Relaxed structures: ZrO

In ZrO, a fraction x of the Zr atoms was replaced by Hf. Every composition used one cell of 12 atoms with 6 of these sites, and the atoms and the lattice relaxed.

ZrO (P-62m), relaxed in SCAN+rVV10 (VASP):
{"group": "P-62m", "cell": {"a": 5.272, "c": 3.185}, "sites": [["O", "3f", 0, 0.4062, 0], ["Zr", "1a", 0, 0, 0], ["Zr", "2d", "1/3", "2/3", 0.5]]}

ZrO (P-62m), relaxed in HSE06 (our DFT code):
{"group": "P-62m", "cell": {"a": 5.262, "c": 3.175}, "sites": [["O", "3f", 0, 0.4058, 0], ["Zr", "1a", 0, 0, 0], ["Zr", "2d", "1/3", "2/3", 0.5]]}

HfZr5O6 (P-62m), relaxed in PBEsol (our DFT code):
{"group": "P-62m", "cell": {"a": 5.245, "c": 6.323}, "sites": [["Hf", "1a", 0, 0, 0], ["O", "3f", 0, 0.4019, 0], ["O", "3g", 0, 0.4065, 0.5], ["Zr", "1b", 0, 0, 0.5], ["Zr", "4h", "1/3", "2/3", 0.2506]]}

HfZr5O6 (P-62m), relaxed in SCAN+rVV10 (VASP):
{"group": "P-62m", "cell": {"a": 5.259, "c": 6.363}, "sites": [["Hf", "1a", 0, 0, 0], ["O", "3f", 0, 0.3983, 0], ["O", "3g", 0, 0.406, 0.5], ["Zr", "1b", 0, 0, 0.5], ["Zr", "4h", "1/3", "2/3", 0.2504]]}

HfZr5O6 (P-62m), relaxed in HSE06 (our DFT code):
{"group": "P-62m", "cell": {"a": 5.258, "c": 6.348}, "sites": [["Hf", "1a", 0, 0, 0], ["O", "3f", 0, 0.4019, 0], ["O", "3g", 0, 0.4056, 0.5], ["Zr", "1b", 0, 0, 0.5], ["Zr", "4h", "1/3", "2/3", 0.2506]]}

HfZrO2 (P321), relaxed in r2SCAN (our DFT code):
{"group": "P321", "cell": {"a": 5.247, "c": 6.369}, "sites": [["Hf", "1b", 0, 0, 0.5], ["Hf", "2d", "1/3", "2/3", 0.2494], ["O", "3e", 0, 0.4093, 0], ["O", "3f", 0, 0.404, 0.5], ["Zr", "1a", 0, 0, 0], ["Zr", "2d", "1/3", "2/3", 0.7504]]}

HfZrO2 (P321), relaxed in SCAN+rVV10 (VASP):
{"group": "P321", "cell": {"a": 5.214, "c": 6.336}, "sites": [["Hf", "1b", 0, 0, 0.5], ["Hf", "2d", "1/3", "2/3", 0.2495], ["O", "3e", 0, 0.4107, 0], ["O", "3f", 0, 0.4031, 0.5], ["Zr", "1a", 0, 0, 0], ["Zr", "2d", "1/3", "2/3", 0.7502]]}

HfZrO2 (P321), relaxed in HSE06 (our DFT code):
{"group": "P321", "cell": {"a": 5.236, "c": 6.348}, "sites": [["Hf", "1b", 0, 0, 0.5], ["Hf", "2d", "1/3", "2/3", 0.2494], ["O", "3e", 0, 0.4087, 0], ["O", "3f", 0, 0.405, 0.5], ["Zr", "1a", 0, 0, 0], ["Zr", "2d", "1/3", "2/3", 0.7505]]}

Hf5ZrO6 (P-6), relaxed in PBEsol (our DFT code):
{"group": "P-6", "cell": {"a": 5.201, "c": 6.309}, "sites": [["Hf", "1c", "1/3", "2/3", 0], ["Hf", "1d", "1/3", "2/3", 0.5], ["Hf", "1e", "2/3", "1/3", 0], ["Hf", "2g", 0, 0, 0.248], ["O", "6l", 0.0024, 0.4077, 0.2483], ["Zr", "1f", "2/3", "1/3", 0.5]]}

Hf5ZrO6 (P-6), relaxed in SCAN+rVV10 (VASP):
{"group": "P-6", "cell": {"a": 5.182, "c": 6.308}, "sites": [["Hf", "1c", "1/3", "2/3", 0], ["Hf", "1d", "1/3", "2/3", 0.5], ["Hf", "1e", "2/3", "1/3", 0], ["Hf", "2g", 0, 0, 0.2473], ["O", "6l", 0.0036, 0.4067, 0.247], ["Zr", "1f", "2/3", "1/3", 0.5]]}

Hf5ZrO6 (P-6), relaxed in HSE06 (our DFT code):
{"group": "P-6", "cell": {"a": 5.221, "c": 6.344}, "sites": [["Hf", "1c", "1/3", "2/3", 0], ["Hf", "1d", "1/3", "2/3", 0.5], ["Hf", "1e", "2/3", "1/3", 0], ["Hf", "2g", 0, 0, 0.2479], ["O", "6l", 0.0023, 0.4073, 0.2484], ["Zr", "1f", "2/3", "1/3", 0.5]]}

HfO (P-62m), relaxed in SCAN+rVV10 (VASP):
{"group": "P-62m", "cell": {"a": 5.159, "c": 3.148}, "sites": [["Hf", "1a", 0, 0, 0], ["Hf", "2d", "1/3", "2/3", 0.5], ["O", "3f", 0, 0.5928, 0]]}
